Relaxed structures: P63/mmc MnSb(10-10) on R-3m Ca2AsI(10-14)

5 cells of MnSb(10-10) on 3 of Ca2AsI(10-14), with [2-423] along [3-2-1-1]; the film is strained by +3.9% and −4.8% in the plane and +0.5% along its normal. The learned potential PET-MAD placed the film on the substrate, for up to three pairs of terminations. DFT then relaxed up to 6 Å on each side of the interface, with the rest of the substrate held and the rest of the film rigid, and the same atoms of each slab alone.

The interface (18 As, 36 Ca, 18 I, 40 Mn and 40 Sb atoms), relaxed in r2SCAN+rVV10:
152
Lattice="4.372 8.961 0 -8.7439 8.961 0 0 0 44.8" pbc="T T F"
I -2.186 2.826 6.605
Ca -4.376 5.431 6.641
Ca -0.004 5.431 6.641
I -6.558 11.787 6.605
I -2.186 11.787 6.605
Ca -4.376 14.392 6.641
As -6.562 7.234 6.67
As -2.19 7.234 6.67
As 2.182 7.234 6.67
Ca -0.006 0.179 6.918
Ca -4.378 9.14 6.918
Ca -0.006 9.14 6.918
Ca -6.563 7.485 9.58
Ca -2.191 7.485 9.58
Ca 2.181 7.485 9.58
As -0.002 0.432 9.802
I -4.372 4.909 9.847
I 0 4.909 9.847
As -4.374 9.393 9.802
As -0.002 9.393 9.802
I -4.372 13.87 9.847
Ca -2.186 2.34 10.001
Ca -6.558 11.3 10.001
Ca -2.186 11.3 10.001
Ca 0 0.659 12.688
Ca -4.372 9.62 12.688
Ca 0 9.62 12.688
As -2.186 2.562 12.918
I -6.558 7.042 12.918
I -2.186 7.042 12.918
I 2.186 7.042 12.918
As -6.558 11.523 12.918
As -2.186 11.523 12.918
Ca 0 4.465 13.148
Ca -4.372 13.426 13.148
Ca 0 13.426 13.148
Ca -2.186 2.792 15.816
Ca -6.558 11.753 15.816
Ca -2.186 11.753 15.816
I 0 0.214 16.046
As -4.372 4.695 16.046
As 0 4.695 16.046
I -4.372 9.175 16.046
I 0 9.175 16.046
As -4.372 13.656 16.046
Ca -2.186 6.598 16.276
Ca 2.186 6.598 16.276
Ca -2.186 15.559 16.276
Ca -4.35 4.934 18.916
Ca 0 4.935 18.91
Ca -4.372 13.88 18.96
I -2.169 2.294 19.137
I -2.209 11.278 19.134
As 2.212 6.844 19.161
As -6.56 6.867 19.19
As -2.185 6.853 19.194
I -6.512 11.233 19.163
Ca -4.352 8.739 19.354
Ca 0.014 8.747 19.422
Ca -4.378 17.701 19.374
I 0.109 4.294 21.964
I -0.038 13.456 22.001
Ca -6.613 6.934 22.078
Ca 2.093 6.98 22.066
Ca -2.101 6.885 22.163
As -4.392 8.888 22.334
As -0.048 8.906 22.316
I -4.332 13.356 22.267
As -0.065 0.066 22.415
Ca -2.128 10.819 22.436
Ca -6.547 10.887 22.587
Ca 1.932 10.848 22.982
Sb -4.413 9.823 24.894
Sb -3.647 17.127 24.874
Sb -1.861 4.501 25.117
Sb 1.672 6.248 25.115
Sb -0.81 11.608 25.183
Mn -5.539 7.69 26.27
Mn 2.772 8.487 26.339
Mn -2.042 9.431 26.335
Mn -6.82 10.274 26.26
Mn -3.232 12.059 26.308
Mn -4.707 14.864 26.329
Mn 0.564 4.064 26.379
Mn -0.67 6.658 26.377
Mn -4.198 4.871 26.467
Mn 1.495 11.284 26.478
Sb -5.701 12.516 27.444
Sb -0.468 1.776 27.53
Sb -3.107 7.16 27.505
Sb 0.377 8.967 27.509
Sb -2.274 14.412 27.462
Sb 3.448 7.196 28.712
Sb -6.18 8.98 28.654
Sb -2.691 10.752 28.699
Sb -0.05 5.372 28.75
Sb 0.836 12.54 28.802
Mn 0.182 0.46 29.912
Mn -1.129 3.131 29.919
Mn 2.379 4.924 29.868
Mn -2.448 5.837 29.917
Mn 1.047 7.62 29.909
Mn -3.786 8.518 29.893
Mn -0.293 10.299 29.91
Mn -5.087 11.201 29.904
Mn -1.609 13.009 29.866
Mn -2.89 15.712 29.909
Sb 1.262 2.696 31.121
Sb -4.859 6.28 31.121
Sb -1.362 8.072 31.121
Sb 2.136 9.865 31.121
Sb -3.985 13.449 31.121
Sb -1.799 4.488 32.318
Sb 1.699 6.28 32.318
Sb -4.422 9.865 32.318
Sb -0.925 11.657 32.318
Sb -3.548 17.033 32.318
Mn 0.606 4.04 33.514
Mn -4.204 4.936 33.514
Mn -0.706 6.728 33.514
Mn -5.515 7.625 33.514
Mn 2.792 8.521 33.514
Mn -2.018 9.417 33.514
Mn -6.827 10.313 33.514
Mn 1.48 11.209 33.514
Mn -3.329 12.105 33.514
Mn -4.641 14.793 33.514
Sb -0.487 1.8 34.711
Sb -3.11 7.176 34.711
Sb 0.387 8.969 34.711
Sb -5.734 12.553 34.711
Sb -2.236 14.345 34.711
Sb -0.05 5.384 35.908
Sb 3.448 7.176 35.908
Sb -6.171 8.969 35.908
Sb -2.673 10.761 35.908
Sb 0.824 12.553 35.908
Mn 0.169 0.456 37.105
Mn -1.143 3.144 37.105
Mn 2.355 4.936 37.105
Mn -2.455 5.832 37.105
Mn 1.043 7.625 37.105
Mn -3.766 8.521 37.105
Mn -0.269 10.313 37.105
Mn -5.078 11.209 37.105
Mn -1.58 13.001 37.105
Mn -2.892 15.689 37.105
Sb 1.262 2.696 38.301
Sb -4.859 6.28 38.301
Sb -1.362 8.072 38.301
Sb 2.136 9.865 38.301
Sb -3.985 13.449 38.301

The strained slab of P63/mmc MnSb(10-10) alone (40 Mn and 40 Sb atoms), relaxed in r2SCAN+rVV10:
80
Lattice="4.372 8.961 0 -8.7439 8.961 0 0 0 26.88" pbc="T T F"
Sb -1.733 4.523 6.774
Sb 1.765 6.315 6.774
Sb -7.854 8.107 6.774
Sb -4.356 9.9 6.774
Sb -0.859 11.692 6.774
Mn 0.639 4.139 8.067
Mn -4.105 4.908 8.066
Mn -0.608 6.7 8.066
Mn -5.481 7.723 8.067
Mn 2.89 8.492 8.066
Mn -1.984 9.515 8.067
Mn -6.729 10.284 8.066
Mn 1.514 11.307 8.067
Mn -3.231 12.077 8.066
Mn -4.607 14.892 8.067
Sb -0.422 1.835 9.203
Sb -3.045 7.211 9.203
Sb 0.453 9.004 9.203
Sb -5.668 12.588 9.203
Sb -2.17 14.38 9.203
Sb -3.482 3.627 10.452
Sb 0.015 5.42 10.452
Sb 3.513 7.212 10.452
Sb -6.105 9.004 10.452
Sb -2.608 10.796 10.452
Mn 0.231 0.495 11.625
Mn -1.075 3.175 11.625
Mn 2.423 4.967 11.625
Mn -2.392 5.872 11.625
Mn 1.106 7.664 11.625
Mn -3.698 8.551 11.625
Mn -0.2 10.343 11.625
Mn -5.015 11.249 11.625
Mn -1.518 13.041 11.625
Mn -2.824 15.72 11.625
Sb 1.327 2.731 12.842
Sb -4.794 6.316 12.842
Sb -1.296 8.108 12.842
Sb 2.201 9.9 12.842
Sb -3.919 13.484 12.842
Sb -1.733 4.523 14.038
Sb 1.764 6.316 14.038
Sb -7.854 8.108 14.038
Sb -4.357 9.9 14.038
Sb -0.859 11.692 14.038
Mn 0.671 4.075 15.235
Mn -4.138 4.971 15.235
Mn -0.64 6.764 15.235
Mn -5.45 7.66 15.235
Mn 2.857 8.556 15.235
Mn -1.952 9.452 15.235
Mn -6.761 10.348 15.235
Mn 1.546 11.244 15.235
Mn -3.264 12.14 15.235
Mn -4.575 14.829 15.235
Sb -0.422 1.835 16.432
Sb -3.045 7.212 16.432
Sb 0.453 9.004 16.432
Sb -5.668 12.588 16.432
Sb -2.171 14.38 16.432
Sb -3.482 3.627 17.629
Sb 0.015 5.42 17.629
Sb 3.513 7.212 17.629
Sb -6.105 9.004 17.629
Sb -2.608 10.796 17.629
Mn 0.234 0.491 18.825
Mn -1.078 3.179 18.825
Mn 2.42 4.971 18.825
Mn -2.389 5.868 18.825
Mn 1.108 7.66 18.825
Mn -3.701 8.556 18.825
Mn -0.203 10.348 18.825
Mn -5.012 11.244 18.825
Mn -1.515 13.036 18.825
Mn -2.826 15.725 18.825
Sb 1.327 2.731 20.022
Sb -4.794 6.316 20.022
Sb -1.296 8.108 20.022
Sb 2.201 9.9 20.022
Sb -3.919 13.484 20.022
